Relaxed structures from a DFT study of Ge on P's site at the P core of the 30° Shockley partial in InP (F-43m)

They can include metastable forms and reference structures, such as a clean host or a free molecule. Learned potentials proposed many of the starting structures, and made any amorphous part.

The defect in the dipole's cell (GeIn288P287, net moment 1 μB), relaxed in r2SCAN:
576
Lattice="22.3452 -20.4671 0.9988 21.172 20.4671 -0.9253 0 0 16.707" pbc="T T T"
P 13.006 9.789 -0.405
In 27.545 7.224 -0.251
P 27.514 9.775 -0.254
In 15.434 10.629 -0.277
In 29.909 10.647 -0.339
P 15.467 13.194 -0.254
P 17.898 6.39 -0.227
P 25.142 6.374 -0.192
In 20.313 7.229 -0.19
P 20.287 9.784 -0.207
In 22.7 10.632 -0.201
P 22.703 13.188 -0.163
In 17.893 14.041 -0.175
In 25.111 14.044 -0.199
In 25.212 3.821 -0.129
P 17.965 16.6 -0.084
P 25.145 16.597 -0.116
In 20.392 17.469 -0.059
In 22.94 0.414 0.03
P 13.529 -0.465 0.136
In 15.857 0.433 0.051
In 20.697 -2.983 0.174
In 27.994 -2.985 0.243
In 13.524 -3.014 0.297
P 30.528 -7.23 0.395
P 32.972 -3.747 0.377
In 11.184 -6.563 0.494
In 32.947 -6.334 0.487
P 11.219 -4.066 0.494
P 8.741 -7.287 0.62
In 6.371 -2.988 0.722
In 35.414 -2.948 0.841
P 6.384 -0.427 0.885
In 4.059 0.462 1.008
P 42.948 -0.438 1.096
In 40.558 0.427 1.155
P 4.401 3.004 1.249
P 35.627 -0.406 1.264
In 6.853 3.845 1.312
P 6.917 6.403 1.428
In 35.944 3.901 1.513
P 35.974 6.443 1.555
In 9.361 7.2 1.612
P 9.97 -0.638 1.716
P 11.886 2.914 1.706
P 33.535 3.136 1.706
In 31.144 7.29 1.704
P 31.133 9.83 1.732
In 11.794 10.666 1.665
In 14.291 3.816 1.835
P 14.243 6.379 1.761
P 28.762 6.389 1.832
In 16.665 7.225 1.849
P 16.653 9.786 1.822
In 26.313 10.632 1.84
In 28.815 3.834 1.896
P 21.526 6.378 1.906
In 23.935 7.227 1.897
P 23.906 9.781 1.884
In 19.073 10.632 1.879
P 19.093 13.191 1.917
P 26.309 13.185 1.875
In 21.509 14.045 1.933
P 31.287 -0.454 2.026
P 19.187 2.977 1.955
P 26.424 2.969 1.963
In 21.595 3.824 1.972
P 21.569 16.603 2.025
In 23.985 17.469 1.995
P 24.178 -0.442 2.117
In 19.357 0.427 2.143
In 26.571 0.417 2.082
In 21.94 -16.618 2.246
P 16.966 -0.426 2.197
In 12.233 0.393 2.15
P 19.528 -17.482 2.291
P 22.007 -14.06 2.334
In 24.425 -13.21 2.341
In 21.994 -6.391 2.341
P 21.929 -3.836 2.266
In 17.096 -2.979 2.303
In 24.339 -2.993 2.275
In 33.53 0.667 2.263
In 17.207 -13.185 2.395
P 17.204 -10.635 2.425
P 24.445 -10.65 2.373
In 19.612 -9.789 2.375
In 26.867 -9.807 2.418
P 19.584 -7.235 2.358
P 26.856 -7.246 2.388
In 14.75 -6.397 2.449
P 14.705 -3.845 2.405
P 29.234 -3.838 2.363
In 31.656 -2.972 2.41
In 29.278 -6.4 2.463
In 9.975 -3.086 2.484
P 31.727 -10.686 2.562
In 12.379 -9.823 2.569
P 12.363 -7.282 2.616
P 34.163 -7.222 2.602
In 7.538 -6.426 2.713
In 36.599 -6.408 2.824
P 7.565 -3.882 2.771
In 7.855 0.413 2.818
P 36.66 -3.844 2.911
In 39.109 -3.015 3.011
P 2.955 -0.438 3.109
P 39.369 -0.464 3.23
In 0.574 0.436 3.161
In 36.995 0.389 3.325
P 8.126 2.931 3.38
P 37.108 2.964 3.563
In 10.585 3.717 3.73
P 10.583 6.307 3.725
In 34.779 7.272 3.663
In 32.361 3.999 3.81
P 32.347 6.519 3.797
In 12.998 7.206 3.831
P 13.005 9.783 3.772
In 29.928 10.662 3.832
In 27.554 7.243 3.922
P 27.526 9.795 3.92
In 15.43 10.632 3.9
P 15.456 13.198 3.925
P 15.525 2.968 3.965
P 30.027 2.974 3.973
In 17.948 3.815 4.025
In 25.215 3.827 4.045
P 17.887 6.374 3.95
P 25.153 6.381 3.982
In 20.305 7.223 3.987
P 20.287 9.781 3.969
In 22.701 10.635 3.975
P 22.717 13.194 4.011
In 17.883 14.037 4.007
In 25.129 14.055 3.976
In 30.103 0.404 4.132
P 22.817 2.971 4.068
P 17.945 16.597 4.107
P 25.194 16.615 4.059
In 20.369 17.462 4.122
P 27.73 -0.455 4.208
P 20.595 -0.436 4.217
In 15.669 0.422 4.243
In 22.983 0.421 4.2
P 23.126 -17.473 4.335
In 25.551 -16.612 4.341
In 18.331 -16.621 4.391
P 25.627 -14.053 4.436
In 20.802 -13.205 4.428
P 23.208 -7.242 4.437
P 18.321 -3.84 4.382
P 25.564 -3.847 4.383
In 20.72 -2.988 4.35
In 27.981 -3 4.426
P 13.241 -0.436 4.377
P 18.392 -14.061 4.47
In 28.052 -13.205 4.506
P 20.814 -10.646 4.462
P 28.088 -10.642 4.521
In 16.004 -9.794 4.525
In 23.229 -9.799 4.458
P 15.978 -7.246 4.518
In 18.378 -6.392 4.451
In 25.626 -6.403 4.465
In 13.478 -2.986 4.478
P 13.607 -10.659 4.623
In 30.518 -9.803 4.63
P 30.53 -7.227 4.571
P 32.986 -3.744 4.553
In 11.121 -6.362 4.673
In 32.95 -6.332 4.663
P 11.065 -3.781 4.693
P 8.735 -7.256 4.795
In 6.442 -2.996 4.898
In 35.449 -2.99 5.006
P 6.725 -0.435 5.002
In 4.289 0.427 5.138
In 33.565 0.66 5.201
P 42.872 -0.445 5.291
P 35.809 -0.47 5.437
In 40.491 0.431 5.365
P 4.442 2.984 5.412
In 6.886 3.814 5.462
P 6.93 6.38 5.587
In 35.964 3.901 5.665
P 35.981 6.442 5.736
In 9.364 7.199 5.783
In 11.794 10.665 5.84
P 11.837 2.882 5.917
P 33.567 3.111 5.859
P 14.228 6.356 5.943
In 31.139 7.302 5.906
P 31.131 9.84 5.914
In 14.268 3.787 6.028
In 28.807 3.841 6.042
P 28.758 6.395 6.006
In 16.654 7.212 6.025
P 16.649 9.775 5.995
In 26.312 10.626 6.017
P 19.191 2.976 6.127
P 26.419 2.97 6.139
In 21.599 3.823 6.146
P 21.527 6.377 6.08
In 23.936 7.224 6.069
P 23.904 9.779 6.06
In 19.071 10.624 6.054
P 19.096 13.184 6.088
P 26.302 13.178 6.058
In 21.512 14.043 6.105
P 31.456 -0.395 6.198
P 21.575 16.602 6.19
In 23.989 17.478 6.155
P 16.979 -0.437 6.29
P 24.161 -0.444 6.313
In 19.367 0.425 6.275
In 26.547 0.419 6.289
In 21.926 -16.613 6.428
P 19.513 -17.479 6.472
P 22 -14.055 6.513
In 24.416 -13.199 6.52
P 24.445 -10.64 6.55
P 19.584 -7.236 6.544
In 21.994 -6.393 6.523
P 14.715 -3.859 6.537
P 21.928 -3.838 6.453
P 29.256 -3.819 6.537
In 17.104 -2.989 6.458
In 24.338 -2.995 6.457
In 17.213 -13.184 6.571
P 17.206 -10.634 6.609
In 19.614 -9.79 6.556
In 26.867 -9.797 6.601
P 26.864 -7.235 6.566
In 14.761 -6.41 6.606
In 29.288 -6.385 6.639
In 31.678 -2.929 6.579
In 12.109 0.396 6.562
P 31.727 -10.689 6.736
In 12.379 -9.825 6.702
P 12.365 -7.282 6.7
P 34.161 -7.224 6.78
In 7.532 -6.446 6.904
In 9.933 -3.105 6.914
In 36.594 -6.407 7.011
P 7.53 -3.902 6.995
P 36.644 -3.843 7.115
In 39.087 -2.998 7.198
P 2.998 -0.426 7.191
In 7.681 0.44 7.231
In 0.606 0.436 7.276
P 39.286 -0.441 7.444
In 36.902 0.465 7.573
P 8.089 2.963 7.581
P 9.934 -0.632 7.749
P 37.097 3.011 7.754
In 34.766 7.281 7.836
In 10.563 3.736 7.939
P 10.573 6.32 7.905
P 13.005 9.785 7.948
In 32.359 3.903 7.961
P 32.358 6.451 7.964
In 12.995 7.209 8.01
In 29.91 10.648 8.014
P 15.555 2.973 8.14
P 29.999 3.002 8.14
P 17.894 6.387 8.126
In 27.546 7.226 8.102
P 20.285 9.782 8.146
P 27.515 9.779 8.099
In 15.433 10.626 8.076
P 15.465 13.192 8.099
In 30.185 0.461 8.245
P 22.813 2.968 8.247
In 17.966 3.834 8.198
In 25.214 3.823 8.223
P 25.143 6.376 8.161
In 20.312 7.227 8.163
In 22.699 10.63 8.152
P 22.701 13.186 8.19
In 17.891 14.039 8.177
In 25.109 14.038 8.157
P 25.132 16.592 8.239
P 17.962 16.598 8.268
In 20.389 17.468 8.292
P 20.545 -0.432 8.398
P 27.798 -0.436 8.364
In 15.86 0.439 8.393
In 22.944 0.416 8.384
P 23.138 -17.474 8.5
In 25.565 -16.616 8.5
In 20.703 -2.984 8.528
P 13.523 -0.482 8.496
In 18.334 -16.613 8.576
P 25.631 -14.057 8.6
In 20.802 -13.201 8.609
P 20.819 -10.644 8.641
In 23.232 -9.796 8.637
P 23.215 -7.238 8.615
In 18.366 -6.388 8.629
In 25.632 -6.394 8.641
P 18.3 -3.833 8.562
P 25.577 -3.836 8.559
In 13.552 -3.037 8.649
In 27.994 -2.984 8.596
P 18.393 -14.056 8.651
In 28.061 -13.225 8.67
P 28.089 -10.656 8.693
In 15.989 -9.792 8.703
P 15.96 -7.239 8.7
P 30.526 -7.23 8.747
P 32.972 -3.748 8.73
P 13.582 -10.637 8.795
In 30.516 -9.807 8.805
In 11.181 -6.568 8.838
In 32.946 -6.334 8.84
P 11.23 -4.055 8.846
P 8.739 -7.281 8.975
In 6.354 -3.006 9.095
In 35.414 -2.948 9.195
P 6.393 -0.443 9.228
In 4.059 0.467 9.349
P 42.939 -0.439 9.443
In 40.551 0.428 9.505
P 35.625 -0.406 9.618
P 4.409 3.003 9.601
In 6.868 3.827 9.666
P 6.921 6.388 9.775
In 35.943 3.901 9.868
P 35.974 6.443 9.91
P 9.975 -0.644 9.996
In 9.36 7.204 9.968
In 11.794 10.666 10.017
P 11.891 2.918 10.068
P 33.534 3.135 10.059
P 14.244 6.38 10.117
In 31.144 7.289 10.056
P 31.134 9.829 10.083
In 14.301 3.819 10.198
In 28.815 3.834 10.249
P 28.762 6.388 10.184
In 16.667 7.226 10.205
In 23.936 7.226 10.25
P 16.653 9.786 10.175
P 23.906 9.781 10.237
In 19.073 10.631 10.233
In 26.313 10.632 10.195
P 26.308 13.185 10.231
P 19.188 2.977 10.307
P 26.424 2.969 10.316
In 21.597 3.823 10.325
P 21.527 6.378 10.258
P 19.091 13.19 10.269
In 21.507 14.044 10.287
P 31.286 -0.455 10.379
In 26.572 0.417 10.436
P 21.563 16.602 10.377
In 23.977 17.468 10.353
P 16.96 -0.426 10.539
P 24.178 -0.442 10.471
In 12.249 0.403 10.505
In 19.354 0.427 10.49
P 19.526 -17.482 10.645
In 21.937 -16.616 10.599
P 21.93 -3.836 10.622
In 24.34 -2.993 10.63
In 33.529 0.667 10.621
P 22.004 -14.059 10.687
In 17.207 -13.185 10.749
In 24.422 -13.208 10.694
P 24.444 -10.648 10.726
In 19.612 -9.789 10.73
P 19.584 -7.235 10.715
P 26.856 -7.244 10.741
In 21.994 -6.391 10.696
P 29.234 -3.838 10.717
In 17.103 -2.979 10.654
P 17.204 -10.635 10.78
In 26.865 -9.805 10.771
In 14.755 -6.402 10.8
In 29.278 -6.4 10.817
P 14.713 -3.848 10.764
In 9.973 -3.115 10.838
In 31.656 -2.971 10.763
P 31.726 -10.684 10.914
In 12.381 -9.827 10.914
P 12.367 -7.286 10.953
P 34.163 -7.222 10.955
In 7.538 -6.43 11.076
P 7.561 -3.881 11.135
In 36.598 -6.408 11.176
In 7.813 0.424 11.172
P 36.659 -3.844 11.264
In 39.109 -3.015 11.364
P 2.946 -0.438 11.442
In 0.566 0.437 11.503
P 39.368 -0.463 11.583
In 36.994 0.389 11.679
P 8.143 2.931 11.738
P 37.107 2.964 11.917
In 34.778 7.274 12.016
In 10.609 3.731 12.106
P 10.584 6.318 12.076
P 13.007 9.789 12.125
In 32.361 3.999 12.164
P 32.347 6.519 12.151
In 13.002 7.213 12.188
In 29.926 10.656 12.185
P 15.535 2.974 12.322
P 30.027 2.974 12.326
P 17.891 6.378 12.304
P 25.151 6.379 12.336
In 20.308 7.224 12.34
In 27.553 7.239 12.275
P 20.288 9.782 12.322
P 27.525 9.79 12.274
In 15.432 10.635 12.254
In 22.701 10.635 12.328
P 15.457 13.201 12.278
In 25.126 14.055 12.334
P 22.816 2.971 12.422
In 17.955 3.819 12.379
In 25.214 3.824 12.398
P 22.715 13.194 12.365
In 17.884 14.039 12.36
P 25.189 16.614 12.412
In 30.103 0.403 12.486
P 17.945 16.599 12.46
In 20.369 17.463 12.476
P 27.73 -0.455 12.563
P 20.588 -0.436 12.568
In 15.67 0.425 12.589
In 22.979 0.42 12.552
P 23.125 -17.473 12.685
In 18.33 -16.62 12.745
In 25.55 -16.611 12.693
P 18.318 -3.837 12.739
P 25.564 -3.846 12.737
In 20.717 -2.987 12.704
P 13.249 -0.428 12.718
P 18.391 -14.061 12.825
P 25.627 -14.052 12.785
In 20.801 -13.204 12.783
P 20.813 -10.646 12.817
In 23.228 -9.799 12.812
P 23.207 -7.241 12.792
In 18.376 -6.39 12.805
In 25.626 -6.403 12.819
In 13.468 -2.982 12.83
In 27.981 -3 12.78
In 28.053 -13.204 12.851
P 28.088 -10.641 12.869
In 16.002 -9.792 12.88
P 15.975 -7.244 12.875
P 30.53 -7.226 12.924
P 32.986 -3.743 12.906
P 13.605 -10.656 12.975
In 30.518 -9.802 12.984
In 11.124 -6.378 13.014
In 32.951 -6.332 13.017
P 11.07 -3.812 13.028
P 8.736 -7.266 13.15
In 6.438 -2.992 13.274
P 6.68 -0.429 13.34
In 35.45 -2.989 13.36
In 4.262 0.431 13.477
P 42.876 -0.443 13.642
In 33.567 0.661 13.554
In 40.494 0.431 13.717
P 35.811 -0.47 13.792
P 4.437 2.987 13.762
In 6.879 3.827 13.814
P 6.929 6.392 13.931
In 35.963 3.903 14.02
P 35.98 6.445 14.091
In 9.367 7.202 14.14
P 33.567 3.112 14.213
In 11.795 10.668 14.194
P 11.875 2.921 14.258
P 14.243 6.381 14.297
In 31.138 7.301 14.26
P 16.655 9.788 14.349
P 31.13 9.838 14.268
In 14.283 3.816 14.381
In 28.806 3.84 14.396
P 21.525 6.375 14.434
P 28.757 6.393 14.359
In 16.665 7.227 14.38
In 23.934 7.22 14.423
P 23.899 9.772 14.413
In 19.076 10.631 14.408
In 26.305 10.616 14.371
P 19.098 13.189 14.442
P 26.291 13.163 14.412
P 19.191 2.976 14.482
P 26.418 2.969 14.492
In 21.598 3.821 14.501
In 21.514 14.047 14.459
P 21.577 16.605 14.544
In 23.991 17.48 14.512
P 16.972 -0.432 14.643
P 31.457 -0.394 14.552
In 19.361 0.425 14.628
In 26.544 0.418 14.642
P 24.157 -0.445 14.665
P 19.513 -17.479 14.824
In 21.927 -16.613 14.781
P 21.925 -3.837 14.807
In 17.091 -2.984 14.812
In 24.336 -2.995 14.811
P 22.001 -14.056 14.865
In 17.212 -13.183 14.926
In 24.418 -13.199 14.873
P 24.446 -10.64 14.902
In 19.612 -9.788 14.911
P 19.581 -7.234 14.898
P 26.865 -7.236 14.918
In 21.992 -6.392 14.877
P 14.702 -3.85 14.895
P 29.257 -3.819 14.891
In 31.679 -2.929 14.933
In 12.07 0.405 14.885
P 17.204 -10.632 14.964
In 26.869 -9.798 14.952
In 14.752 -6.4 14.96
In 29.288 -6.386 14.993
P 31.728 -10.686 15.089
In 12.378 -9.822 15.056
P 12.361 -7.282 15.055
P 34.162 -7.221 15.133
In 9.938 -3.086 15.244
In 7.519 -6.459 15.258
P 7.534 -3.932 15.344
In 36.596 -6.405 15.365
P 36.646 -3.842 15.469
P 2.997 -0.424 15.548
In 39.089 -2.997 15.553
In 0.608 0.436 15.63
In 7.654 0.47 15.569
P 39.292 -0.44 15.799
In 36.907 0.465 15.927
P 8.06 3.001 15.936
Ge 9.92 -0.603 16.006
P 37.098 3.012 16.106
In 34.765 7.286 16.191
In 10.552 3.723 16.27
In 32.359 3.903 16.314
P 10.575 6.316 16.258
P 32.357 6.452 16.318
In 12.992 7.212 16.362
P 15.559 2.974 16.492
P 29.999 3.002 16.494
In 30.185 0.461 16.598
P 22.811 2.967 16.602
In 17.964 3.835 16.553
P 27.798 -0.436 16.717
P 20.54 -0.431 16.752
P 23.136 -17.474 16.852
In 18.336 -16.613 16.929
In 25.563 -16.616 16.854
P 18.293 -3.83 16.915
P 25.577 -3.838 16.912
P 18.395 -14.056 17.004
P 25.632 -14.056 16.953
In 20.804 -13.202 16.962
In 28.063 -13.222 17.021
P 28.09 -10.654 17.046
P 20.82 -10.645 16.993
In 23.233 -9.797 16.99
P 23.216 -7.239 16.968
In 18.36 -6.385 16.983
In 25.633 -6.396 16.995
In 15.986 -9.787 17.057
P 15.953 -7.234 17.054
P 13.578 -10.632 17.153
In 30.518 -9.807 17.159
